Relaxed structures: P63/mmc WSe2(0001) on F-43m BeSe(110)

10 cells of WSe2(0001) on 5 of BeSe(110), with [14-50] along [1-11]; the film is strained by +4.6% and −4.7% in the plane and +0.5% along its normal. The learned potential PET-MAD placed the film on the substrate, for up to three pairs of terminations. DFT then relaxed up to 6 Å on each side of the interface, with the rest of the substrate held and the rest of the film rigid, and the same atoms of each slab alone.

The interface (50 Be, 130 Se and 40 W atoms), relaxed in r2SCAN+rVV10:
220
Lattice="-7.291 5.1555 0 -3.6455 -10.311 0 0 0 57.6" pbc="T T F"
Se -3.643 -9.103 7.239
Se -7.289 -3.948 7.239
Se -3.643 -3.948 7.239
Se -7.289 1.208 7.239
Se -3.643 1.208 7.239
Be -5.466 -8.102 7.787
Be -9.112 -2.946 7.787
Be -5.466 -2.946 7.787
Be -1.821 -2.946 7.787
Be -5.466 2.209 7.787
Be -3.643 -10.3 9.118
Be -7.288 -5.144 9.118
Be -3.643 -5.144 9.118
Be -7.288 0.011 9.118
Be -3.643 0.011 9.118
Se -9.112 -6.44 9.18
Se -5.467 -6.44 9.18
Se -9.112 -1.284 9.18
Se -5.467 -1.284 9.18
Se -1.821 -1.284 9.18
Se -3.645 -9.031 10.987
Be -5.467 -7.738 11.009
Se -7.29 -3.875 10.987
Se -3.645 -3.875 10.987
Be -9.112 -2.582 11.009
Be -5.467 -2.582 11.009
Be -1.821 -2.582 11.009
Se -7.29 1.28 10.987
Se -3.645 1.28 10.987
Be -5.467 2.573 11.009
Se -5.468 -6.444 12.808
Be -7.291 -5.155 12.808
Be -3.646 -5.156 12.808
Se -9.114 -1.289 12.808
Se -5.468 -1.289 12.808
Se -1.823 -1.289 12.808
Be -7.291 0 12.808
Be -3.646 0 12.808
Be 0 0 12.808
Se -5.468 3.867 12.808
Se -3.646 -9.022 14.631
Be -5.468 -7.733 14.631
Se -7.291 -3.867 14.631
Se -3.646 -3.867 14.631
Be -9.114 -2.578 14.631
Be -5.468 -2.578 14.631
Be -1.823 -2.578 14.631
Se -7.291 1.289 14.631
Se -3.646 1.289 14.631
Be -5.468 2.578 14.631
Se -5.468 -6.444 16.454
Be -7.291 -5.155 16.454
Be -3.646 -5.156 16.454
Se -9.114 -1.289 16.454
Se -5.468 -1.289 16.454
Se -1.823 -1.289 16.454
Be -7.291 0 16.454
Be -3.646 0 16.454
Be 0 0 16.454
Se -5.468 3.867 16.454
Se -3.646 -9.022 18.276
Be -5.468 -7.733 18.276
Se -7.291 -3.867 18.276
Se -3.646 -3.867 18.276
Be -9.114 -2.578 18.276
Be -5.468 -2.578 18.276
Be -1.823 -2.578 18.276
Se -7.291 1.289 18.276
Se -3.646 1.289 18.276
Be -5.468 2.578 18.276
Se -5.47 -6.455 20.1
Be -7.291 -5.16 20.078
Be -3.648 -5.161 20.079
Se -9.116 -1.299 20.1
Se -5.467 -1.299 20.102
Se -1.822 -1.299 20.098
Be -7.292 -0.007 20.079
Be -3.645 -0.005 20.08
Be -0.001 -0.004 20.078
Se -5.469 3.858 20.094
Se -3.648 -9.01 21.908
Se -7.291 -3.855 21.906
Se -3.646 -3.86 21.908
Se -7.292 1.292 21.907
Se -3.646 1.296 21.91
Be -5.47 -7.721 21.97
Be -9.112 -2.566 21.97
Be -5.468 -2.567 21.974
Be -1.826 -2.572 21.962
Be -5.471 2.584 21.954
Be -7.293 -5.494 23.312
Be -3.64 -5.498 23.32
Be -7.288 -0.344 23.324
Be -3.648 -0.346 23.32
Be -7.301 4.809 23.306
Se -5.468 -6.508 23.834
Se -9.108 -1.366 23.843
Se -5.466 -1.364 23.848
Se -1.829 -1.373 23.831
Se -5.475 3.795 23.811
Se -2.978 -5.741 27.244
Se -6.253 -4.712 27.24
Se -9.531 -3.685 27.245
Se -3.693 -2.647 27.232
Se -6.985 -1.618 27.24
Se -4.416 0.454 27.239
Se -7.701 1.481 27.231
Se -5.517 -7.815 27.262
Se -1.128 -0.577 27.26
Se -5.144 3.535 27.274
W -4.154 -9.147 28.927
W -4.894 -6.056 28.91
W -8.169 -5.021 28.92
W -2.337 -3.991 28.9
W -5.618 -2.961 28.899
W -8.904 -1.931 28.904
W -3.064 -0.901 28.902
W -6.347 0.131 28.898
W -3.79 2.19 28.925
W -7.073 3.221 28.915
Se -5.515 -7.8 30.587
Se -2.967 -5.737 30.567
Se -6.243 -4.703 30.573
Se -9.522 -3.672 30.582
Se -3.695 -2.649 30.563
Se -6.976 -1.616 30.563
Se -1.145 -0.591 30.578
Se -4.427 0.435 30.571
Se -7.706 1.469 30.566
Se -5.153 3.538 30.586
Se -3.686 -7.602 33.967
Se -6.967 -6.571 33.967
Se -10.248 -5.54 33.967
Se -4.415 -4.509 33.967
Se -7.696 -3.478 33.967
Se -1.863 -2.446 33.967
Se -5.144 -1.415 33.967
Se -8.425 -0.384 33.967
Se -2.592 0.647 33.967
Se -5.873 1.678 33.967
W -4.313 -9.35 35.635
W -5.042 -6.256 35.635
W -8.323 -5.225 35.635
W -2.49 -4.194 35.635
W -5.772 -3.163 35.635
W -9.052 -2.132 35.635
W -3.22 -1.101 35.635
W -6.501 -0.07 35.635
W -3.949 1.992 35.635
W -7.23 3.024 35.635
Se -3.685 -7.604 37.302
Se -6.966 -6.573 37.302
Se -10.247 -5.542 37.302
Se -4.415 -4.511 37.302
Se -7.695 -3.48 37.302
Se -1.863 -2.449 37.302
Se -5.144 -1.418 37.302
Se -8.425 -0.387 37.302
Se -2.592 0.645 37.302
Se -5.873 1.676 37.302
Se -4.322 -9.345 40.542
Se -5.051 -6.252 40.542
Se -8.332 -5.221 40.542
Se -2.499 -4.19 40.542
Se -5.78 -3.159 40.542
Se -9.061 -2.128 40.542
Se -3.228 -1.096 40.542
Se -6.509 -0.065 40.542
Se -3.957 1.997 40.542
Se -7.238 3.028 40.542
W -3.694 -7.598 42.209
W -6.975 -6.567 42.209
W -10.256 -5.536 42.209
W -4.423 -4.505 42.209
W -7.704 -3.474 42.209
W -1.871 -2.443 42.209
W -5.152 -1.411 42.209
W -8.433 -0.38 42.209
W -2.6 0.651 42.209
W -5.881 1.682 42.209
Se -4.321 -9.344 43.877
Se -5.05 -6.251 43.877
Se -8.331 -5.22 43.877
Se -2.499 -4.189 43.877
Se -5.779 -3.157 43.877
Se -9.06 -2.126 43.877
Se -3.228 -1.095 43.877
Se -6.509 -0.064 43.877
Se -3.957 1.998 43.877
Se -7.238 3.029 43.877
Se -3.656 -7.594 47.227
Se -6.937 -6.562 47.227
Se -10.218 -5.531 47.227
Se -4.385 -4.5 47.227
Se -7.666 -3.469 47.227
Se -1.833 -2.438 47.227
Se -5.114 -1.407 47.227
Se -8.395 -0.376 47.227
Se -2.562 0.655 47.227
Se -5.843 1.686 47.227
W -4.284 -9.343 48.888
W -5.013 -6.249 48.888
W -8.294 -5.218 48.888
W -2.461 -4.187 48.888
W -5.742 -3.156 48.888
W -9.023 -2.125 48.888
W -3.19 -1.094 48.888
W -6.471 -0.063 48.888
W -3.919 1.999 48.888
W -7.2 3.031 48.888
Se -3.659 -7.598 50.553
Se -6.94 -6.567 50.553
Se -10.221 -5.536 50.553
Se -4.388 -4.505 50.553
Se -7.669 -3.474 50.553
Se -1.837 -2.443 50.553
Se -5.117 -1.412 50.553
Se -8.398 -0.381 50.553
Se -2.566 0.65 50.553
Se -5.847 1.682 50.553

The strained slab of P63/mmc WSe2(0001) alone (80 Se and 40 W atoms), relaxed in r2SCAN+rVV10:
120
Lattice="-7.291 5.1555 0 -3.6455 -10.311 0 0 0 38.4" pbc="T T F"
Se -5.514 -7.798 7.593
Se -2.962 -5.735 7.593
Se -6.243 -4.705 7.593
Se -9.524 -3.674 7.593
Se -3.691 -2.643 7.593
Se -6.972 -1.611 7.592
Se -1.139 -0.58 7.593
Se -4.42 0.451 7.593
Se -7.701 1.482 7.593
Se -5.149 3.544 7.593
W -4.156 -9.143 9.256
W -4.885 -6.05 9.256
W -8.166 -5.019 9.256
W -2.333 -3.988 9.256
W -5.614 -2.957 9.256
W -8.895 -1.925 9.256
W -3.062 -0.895 9.256
W -6.343 0.137 9.256
W -3.792 2.199 9.256
W -7.072 3.23 9.256
Se -5.514 -7.797 10.918
Se -2.962 -5.736 10.918
Se -6.243 -4.704 10.918
Se -9.524 -3.673 10.918
Se -3.691 -2.642 10.918
Se -6.972 -1.611 10.918
Se -1.139 -0.58 10.918
Se -4.42 0.451 10.918
Se -7.701 1.482 10.918
Se -5.149 3.544 10.918
Se -3.632 -7.537 14.176
Se -6.913 -6.506 14.176
Se -10.194 -5.475 14.176
Se -4.361 -4.444 14.176
Se -7.642 -3.413 14.176
Se -1.809 -2.382 14.176
Se -5.09 -1.351 14.176
Se -8.371 -0.319 14.176
Se -2.538 0.712 14.176
Se -5.819 1.743 14.176
W -4.259 -9.285 15.844
W -4.988 -6.191 15.844
W -8.269 -5.16 15.844
W -2.436 -4.129 15.844
W -5.717 -3.098 15.844
W -8.998 -2.067 15.844
W -3.165 -1.036 15.844
W -6.446 -0.005 15.844
W -3.894 2.057 15.844
W -7.175 3.088 15.844
Se -3.631 -7.539 17.511
Se -6.912 -6.508 17.511
Se -10.193 -5.477 17.511
Se -4.36 -4.446 17.511
Se -7.641 -3.415 17.511
Se -1.808 -2.384 17.511
Se -5.089 -1.353 17.511
Se -8.37 -0.322 17.511
Se -2.537 0.709 17.511
Se -5.818 1.74 17.511
Se -4.268 -9.28 20.75
Se -4.997 -6.187 20.75
Se -8.278 -5.156 20.75
Se -2.445 -4.125 20.75
Se -5.726 -3.094 20.75
Se -9.007 -2.063 20.75
Se -3.174 -1.032 20.75
Se -6.455 0 20.75
Se -3.903 2.062 20.75
Se -7.184 3.093 20.75
W -3.64 -7.533 22.418
W -6.921 -6.502 22.418
W -10.201 -5.471 22.418
W -4.369 -4.44 22.418
W -7.65 -3.409 22.418
W -1.817 -2.378 22.418
W -5.098 -1.347 22.418
W -8.379 -0.316 22.418
W -2.546 0.716 22.418
W -5.827 1.747 22.418
Se -4.267 -9.279 24.086
Se -4.996 -6.186 24.086
Se -8.277 -5.155 24.086
Se -2.444 -4.124 24.086
Se -5.725 -3.093 24.086
Se -9.006 -2.061 24.086
Se -3.173 -1.03 24.086
Se -6.454 0.001 24.086
Se -3.902 2.063 24.086
Se -7.183 3.094 24.086
Se -3.602 -7.529 27.436
Se -6.882 -6.498 27.436
Se -10.163 -5.467 27.436
Se -4.331 -4.436 27.436
Se -7.612 -3.404 27.436
Se -1.779 -2.373 27.436
Se -5.06 -1.342 27.436
Se -8.341 -0.311 27.436
Se -2.508 0.72 27.436
Se -5.789 1.751 27.436
W -4.229 -9.278 29.097
W -4.959 -6.185 29.097
W -8.239 -5.154 29.097
W -2.407 -4.122 29.097
W -5.688 -3.091 29.097
W -8.969 -2.06 29.097
W -3.136 -1.029 29.097
W -6.417 0.002 29.097
W -3.865 2.064 29.097
W -7.146 3.095 29.097
Se -3.605 -7.534 30.762
Se -6.886 -6.502 30.762
Se -10.167 -5.471 30.762
Se -4.334 -4.44 30.762
Se -7.615 -3.409 30.762
Se -1.782 -2.378 30.762
Se -5.063 -1.347 30.762
Se -8.344 -0.316 30.762
Se -2.511 0.715 30.762
Se -5.792 1.746 30.762
